Relaxed structures: Pm-3m AuZn(110) on I4/mmm Ba2ZnN2(001)

6 cells of AuZn(110) on 5 of Ba2ZnN2(001), with [001] along [2-10]; the film is strained by +4.4% and −1.6% in the plane and −0.2% along its normal. The learned potential PET-MAD placed the film on the substrate, for up to three pairs of terminations. DFT then relaxed up to 6 Å on each side of the interface, with the rest of the substrate held and the rest of the film rigid, and the same atoms of each slab alone.

The interface (36 Au, 40 Ba, 40 N and 56 Zn atoms), relaxed in r2SCAN+rVV10:
172
Lattice="4.1458 8.2916 0 -8.2916 4.1458 0 0 0 51.2" pbc="T T F"
Ba -8.281 4.144 6.64
Ba -4.135 4.144 6.64
Ba 0.011 4.144 6.64
Ba -4.135 8.29 6.64
Ba 0.011 8.29 6.64
N -2.063 2.071 7.027
N -6.208 6.216 7.027
N -2.063 6.216 7.027
N 2.083 6.216 7.027
N -2.063 10.362 7.027
Zn -2.07 2.073 8.833
Zn -6.216 6.219 8.833
Zn -2.07 6.219 8.833
Zn 2.076 6.219 8.833
Zn -2.07 10.364 8.833
N -2.077 2.079 10.65
N -6.223 6.224 10.65
N -2.077 6.224 10.65
N 2.069 6.224 10.65
N -2.077 10.37 10.65
Ba -4.148 4.145 10.791
Ba -0.003 4.145 10.791
Ba -4.149 8.291 10.791
Ba -0.003 8.291 10.791
Ba 4.143 8.291 10.791
Ba -2.073 2.073 13.225
Ba -6.219 6.219 13.225
Ba -2.073 6.219 13.225
Ba 2.073 6.219 13.225
Ba -2.073 10.364 13.225
N 0 0 13.406
N -4.146 4.146 13.406
N 0 4.146 13.406
N -4.146 8.291 13.406
N 0 8.291 13.406
Zn 0 0 15.231
Zn -4.146 4.146 15.231
Zn 0 4.146 15.231
Zn -4.146 8.291 15.231
Zn 0 8.291 15.231
N 0 0 17.055
N -4.146 4.146 17.055
N 0 4.146 17.055
N -4.146 8.291 17.055
N 0 8.291 17.055
Ba -2.073 2.073 17.236
Ba -6.219 6.219 17.236
Ba -2.073 6.219 17.236
Ba 2.073 6.219 17.236
Ba -2.073 10.364 17.236
Ba 0 0 19.682
Ba -4.146 4.146 19.682
Ba 0 4.146 19.682
Ba -4.146 8.292 19.682
Ba 0 8.292 19.682
N -2.073 2.073 19.863
N -6.219 6.219 19.863
N -2.073 6.219 19.863
N 2.073 6.219 19.863
N -2.073 10.364 19.863
Zn -2.073 2.073 21.688
Zn -6.219 6.219 21.688
Zn -2.073 6.219 21.688
Zn 2.073 6.219 21.688
Zn -2.073 10.364 21.688
N -2.073 2.073 23.512
N -6.219 6.219 23.512
N -2.073 6.219 23.512
N 2.073 6.219 23.512
N -2.073 10.364 23.512
Ba 0 0 23.694
Ba -4.146 4.146 23.694
Ba 0 4.146 23.694
Ba -4.146 8.291 23.694
Ba 0 8.291 23.694
Ba -2.079 2.106 26.183
N -0.002 4.061 26.246
Ba -6.225 6.248 26.183
Ba -2.075 6.248 26.185
Ba 2.071 6.252 26.19
N -4.141 8.205 26.241
Ba -2.079 10.399 26.192
N -4.15 4.069 26.252
N 0.012 8.211 26.251
N -4.144 12.362 26.254
Zn -4.161 8.443 28.047
Zn -0.033 0.174 28.062
Zn -4.154 4.32 28.06
Zn 0.001 4.31 28.052
Zn -0.021 8.457 28.057
N -0.081 0.619 29.787
N -4.144 4.772 29.784
N 0.004 4.787 29.768
N -4.189 8.904 29.767
N -0.112 8.938 29.771
Ba -2.172 2.328 30.35
Ba -6.224 6.427 30.37
Ba 2.081 6.431 30.387
Ba -2.034 6.469 30.361
Ba -2.161 10.587 30.378
Au -4.922 8.045 33.433
Au 0.541 8.687 33.368
Au -3.587 10.802 33.542
Zn -0.86 0.689 33.552
Au -2.099 3.209 33.612
Zn 0.644 3.633 33.593
Au -6.334 5.184 33.593
Zn -3.6 5.584 33.609
Au -0.838 5.959 33.562
Zn -2.187 8.413 33.613
Zn -4.898 2.805 33.663
Zn 1.94 6.293 33.743
Zn -2.934 1.746 35.643
Au -0.126 2.148 35.744
Zn -5.649 6.702 35.651
Zn -0.118 7.394 35.671
Zn -4.322 9.405 35.699
Zn -7.051 3.855 35.758
Zn -1.523 4.614 35.77
Au -2.907 7.023 35.828
Au -4.272 4.232 35.852
Au 1.195 4.935 35.913
Au 2.653 7.705 35.894
Au -1.553 9.755 35.877
Au -2.3 3.198 37.928
Au -6.393 5.329 37.919
Au -5.055 8.058 37.943
Au 0.502 8.758 37.942
Zn -0.87 0.852 38.011
Zn -5.062 2.902 38.029
Zn 0.43 3.542 38.014
Zn -3.647 5.659 38.014
Au -0.866 6.014 37.967
Zn 1.87 6.354 38.044
Zn -2.298 8.402 38.031
Au -3.648 10.808 37.983
Zn -2.67 1.701 40.174
Au 0.094 2.046 40.174
Zn -6.815 3.774 40.174
Au -4.052 4.119 40.174
Zn -1.288 4.465 40.174
Au 1.476 4.81 40.174
Zn -5.434 6.538 40.174
Au -2.67 6.883 40.174
Zn 0.094 7.229 40.174
Au 2.858 7.574 40.174
Zn -4.052 9.302 40.174
Au -1.288 9.647 40.174
Au -1.977 3.085 42.344
Au -6.122 5.158 42.344
Au -0.595 5.849 42.344
Au -4.74 7.921 42.344
Au 0.787 8.612 42.344
Au -3.359 10.685 42.344
Zn -0.599 0.663 42.382
Zn -4.745 2.736 42.382
Zn 0.783 3.427 42.382
Zn -3.363 5.5 42.382
Zn 2.165 6.191 42.382
Zn -1.981 8.264 42.382
Zn -2.67 1.7 44.615
Au 0.094 2.044 44.556
Zn -6.816 3.773 44.615
Au -4.051 4.117 44.556
Zn -1.288 4.464 44.615
Au 1.476 4.808 44.556
Zn -5.434 6.537 44.615
Au -2.67 6.881 44.556
Zn 0.094 7.228 44.615
Au 2.858 7.572 44.556
Zn -4.052 9.301 44.615
Au -1.288 9.645 44.556

The strained slab of Pm-3m AuZn(110) alone (36 Au and 36 Zn atoms), relaxed in r2SCAN+rVV10:
72
Lattice="4.1458 8.2916 0 -8.2916 4.1458 0 0 0 25.6" pbc="T T F"
Zn -0.774 0.744 7.314
Zn -4.886 2.82 7.308
Au -2.122 3.183 7.3
Zn 0.645 3.519 7.308
Au -6.29 5.217 7.304
Zn -3.537 5.58 7.31
Au -0.764 5.923 7.301
Zn 2.002 6.272 7.301
Au -4.898 8.016 7.301
Zn -2.141 8.353 7.308
Au 0.614 8.681 7.305
Au -3.521 10.777 7.3
Zn -2.863 1.809 9.426
Zn -7.027 3.874 9.45
Zn -1.486 4.569 9.449
Zn -5.632 6.638 9.428
Zn -0.119 7.324 9.444
Zn -4.245 9.412 9.44
Au -0.097 2.151 9.546
Au -2.873 6.985 9.55
Au -4.253 4.218 9.565
Au 1.286 4.914 9.563
Au 2.641 7.673 9.559
Au -1.479 9.752 9.553
Zn -0.845 0.795 11.729
Zn -5.003 2.866 11.738
Au -2.215 3.195 11.663
Zn 0.529 3.556 11.733
Au -6.356 5.28 11.662
Zn -3.611 5.632 11.735
Au -0.831 5.964 11.669
Zn 1.91 6.323 11.741
Au -4.975 8.035 11.659
Zn -2.23 8.394 11.73
Au 0.554 8.736 11.658
Au -3.598 10.799 11.667
Zn -2.585 1.661 13.887
Au 0.179 2.006 13.887
Zn -6.73 3.734 13.887
Au -3.966 4.079 13.887
Zn -1.203 4.425 13.887
Au 1.561 4.77 13.887
Zn -5.348 6.498 13.887
Au -2.584 6.843 13.887
Zn 0.179 7.189 13.887
Au 2.943 7.534 13.887
Zn -3.966 9.262 13.887
Au -1.203 9.607 13.887
Zn -0.514 0.624 16.095
Zn -4.66 2.696 16.095
Au -1.891 3.045 16.057
Zn 0.868 3.387 16.095
Au -6.037 5.118 16.057
Zn -3.278 5.46 16.095
Au -0.509 5.809 16.057
Zn 2.25 6.151 16.095
Au -4.655 7.881 16.057
Zn -1.896 8.224 16.095
Au 0.873 8.572 16.057
Au -3.273 10.645 16.057
Zn -2.585 1.66 18.328
Au 0.18 2.004 18.268
Zn -6.73 3.733 18.328
Au -3.966 4.077 18.268
Zn -1.203 4.424 18.328
Au 1.562 4.768 18.268
Zn -5.348 6.497 18.328
Au -2.584 6.841 18.268
Zn 0.179 7.188 18.328
Au 2.943 7.532 18.268
Zn -3.967 9.261 18.328
Au -1.202 9.605 18.268
